Relaxed structures from a DFT study of NH2 adsorbed on Si-terminated CoSi2(111)

They can include metastable forms and reference structures, such as a clean host or a free molecule. Learned potentials proposed many of the starting structures, and made any amorphous part.

A slab (Co36H2NSi72), relaxed in rev-vdW-DF2 with the first 54 atoms held:
111
Lattice="11.3475 0 0 -5.6737 9.8272 0 0 0 27.5" pbc="T T F"
Si 0 2.184 6
Si 3.783 2.184 6
Si 7.565 2.184 6
Si -1.891 5.46 6
Si 1.891 5.46 6
Si 5.674 5.46 6
Si -3.782 8.735 6
Si 0 8.735 6
Si 3.783 8.735 6
Co 1.891 1.092 6.772
Co 5.674 1.092 6.772
Co 9.456 1.092 6.772
Co 0 4.368 6.772
Co 3.783 4.368 6.772
Co 7.565 4.368 6.772
Co -1.891 7.643 6.772
Co 1.891 7.643 6.772
Co 5.674 7.643 6.772
Si 0 0 7.544
Si 3.783 0 7.544
Si 7.565 0 7.544
Si -1.891 3.276 7.544
Si 1.891 3.276 7.544
Si 5.674 3.276 7.544
Si -3.783 6.552 7.544
Si 0 6.552 7.544
Si 3.783 6.552 7.544
Si 1.891 1.092 9.088
Si 5.674 1.092 9.088
Si 9.456 1.092 9.088
Si 0 4.368 9.088
Si 3.783 4.368 9.088
Si 7.565 4.368 9.088
Si -1.891 7.643 9.088
Si 1.891 7.643 9.088
Si 5.674 7.643 9.088
Co 0 0 9.861
Co 3.783 0 9.861
Co 7.565 0 9.861
Co -1.891 3.276 9.861
Co 1.891 3.276 9.861
Co 5.674 3.276 9.861
Co -3.783 6.552 9.861
Co 0 6.552 9.861
Co 3.783 6.552 9.861
Si 0 2.184 10.633
Si 3.783 2.184 10.633
Si 7.565 2.184 10.633
Si -1.891 5.46 10.633
Si 1.891 5.46 10.633
Si 5.674 5.46 10.633
Si -3.782 8.735 10.633
Si 0 8.735 10.633
Si 3.783 8.735 10.633
Si -1.866 3.261 12.184
Si 1.922 3.263 12.187
Si 5.708 3.261 12.193
Si -3.753 6.528 12.193
Si 0.015 6.53 12.195
Si 3.824 6.527 12.193
Si -5.647 9.806 12.187
Si -1.862 9.81 12.189
Si 1.917 9.824 12.195
Co 0.027 2.168 12.923
Co 3.812 2.169 12.931
Co 1.92 5.45 12.927
Co -3.755 8.717 12.931
Co 0.023 8.722 12.941
Co 3.805 8.715 12.927
Co 7.592 2.188 12.962
Co -1.881 5.434 12.962
Co 5.714 5.436 12.955
Si 1.919 1.076 13.693
Si 5.697 1.083 13.717
Si 9.48 1.081 13.694
Si 0.022 4.352 13.694
Si 3.805 4.355 13.708
Si -1.872 7.627 13.717
Si 1.91 7.632 13.708
Si 5.696 7.63 13.708
Si 7.582 4.357 13.797
Si 0.067 2.144 15.216
Si 3.796 2.171 15.24
Si 1.903 5.449 15.238
Si -3.765 8.729 15.24
Si 3.797 8.73 15.237
Si 7.597 2.192 15.274
Si -1.883 5.427 15.274
Si 5.711 5.438 15.274
Si 0.013 8.728 15.259
Co 1.927 1.071 16.003
Co 5.703 1.088 16.025
Co 9.485 1.091 15.99
Co 0.014 4.343 15.99
Co 3.788 4.371 16.009
Co -1.873 7.62 16.025
Co 1.907 7.634 16.014
Co 5.673 7.636 16.009
Co 7.559 4.37 16.196
Si -1.764 3.202 16.722
Si 5.596 3.245 16.683
Si 1.901 3.265 16.682
Si 0.025 6.534 16.672
Si -3.795 6.633 16.683
Si 3.778 6.554 16.692
Si -5.66 9.823 16.682
Si -1.872 9.815 16.705
Si 1.919 9.813 16.672
N 8.474 3.842 17.976
H 7.949 3.176 18.548
H -2.559 4.631 18.547

A slab (Co36H2NSi72), relaxed in rev-vdW-DF2 with the first 54 atoms held:
111
Lattice="11.3475 0 0 -5.6737 9.8272 0 0 0 27.5" pbc="T T F"
Si 0 2.184 6
Si 3.783 2.184 6
Si 7.565 2.184 6
Si -1.891 5.46 6
Si 1.891 5.46 6
Si 5.674 5.46 6
Si -3.782 8.735 6
Si 0 8.735 6
Si 3.783 8.735 6
Co 1.891 1.092 6.772
Co 5.674 1.092 6.772
Co 9.456 1.092 6.772
Co 0 4.368 6.772
Co 3.783 4.368 6.772
Co 7.565 4.368 6.772
Co -1.891 7.643 6.772
Co 1.891 7.643 6.772
Co 5.674 7.643 6.772
Si 0 0 7.544
Si 3.783 0 7.544
Si 7.565 0 7.544
Si -1.891 3.276 7.544
Si 1.891 3.276 7.544
Si 5.674 3.276 7.544
Si -3.783 6.552 7.544
Si 0 6.552 7.544
Si 3.783 6.552 7.544
Si 1.891 1.092 9.088
Si 5.674 1.092 9.088
Si 9.456 1.092 9.088
Si 0 4.368 9.088
Si 3.783 4.368 9.088
Si 7.565 4.368 9.088
Si -1.891 7.643 9.088
Si 1.891 7.643 9.088
Si 5.674 7.643 9.088
Co 0 0 9.861
Co 3.783 0 9.861
Co 7.565 0 9.861
Co -1.891 3.276 9.861
Co 1.891 3.276 9.861
Co 5.674 3.276 9.861
Co -3.783 6.552 9.861
Co 0 6.552 9.861
Co 3.783 6.552 9.861
Si 0 2.184 10.633
Si 3.783 2.184 10.633
Si 7.565 2.184 10.633
Si -1.891 5.46 10.633
Si 1.891 5.46 10.633
Si 5.674 5.46 10.633
Si -3.782 8.735 10.633
Si 0 8.735 10.633
Si 3.783 8.735 10.633
Si -1.865 3.261 12.193
Si 1.92 3.261 12.187
Si 5.708 3.263 12.186
Si -3.755 6.528 12.194
Si 0.018 6.527 12.193
Si 3.826 6.533 12.196
Si -5.643 9.809 12.189
Si -1.86 9.806 12.188
Si 1.927 9.825 12.195
Co 0.026 2.169 12.93
Co 3.811 2.167 12.926
Co 1.918 5.449 12.926
Co -3.756 8.716 12.933
Co 0.032 8.715 12.925
Co 3.815 8.722 12.941
Co 7.593 2.189 12.961
Co -1.88 5.435 12.954
Co 5.715 5.436 12.963
Si 1.907 1.075 13.693
Si 5.696 1.079 13.692
Si 9.477 1.083 13.716
Si 0.022 4.355 13.707
Si 3.805 4.352 13.692
Si -1.868 7.63 13.707
Si 1.917 7.632 13.705
Si 5.699 7.627 13.72
Si 7.59 4.358 13.796
Si 3.754 2.144 15.218
Si 0.028 2.171 15.239
Si 1.92 5.448 15.237
Si -3.757 8.729 15.242
Si 0.028 8.73 15.235
Si 7.573 2.192 15.274
Si -1.886 5.439 15.274
Si 5.703 5.427 15.274
Si 3.813 8.727 15.258
Co 1.892 1.07 16.003
Co 5.682 1.09 15.987
Co 9.465 1.087 16.023
Co 3.804 4.341 15.988
Co 0.033 4.37 16.007
Co -1.85 7.637 16.008
Co 1.915 7.634 16.01
Co 5.694 7.619 16.029
Co 7.607 4.373 16.192
Si -1.786 3.247 16.678
Si 5.58 3.2 16.718
Si 1.908 3.263 16.682
Si 3.785 6.534 16.674
Si -3.737 6.633 16.681
Si 0.033 6.553 16.687
Si -5.666 9.815 16.706
Si -1.877 9.823 16.68
Si 1.892 9.813 16.667
N 6.682 3.845 17.974
H 7.209 3.183 18.549
H 6.363 4.634 18.543
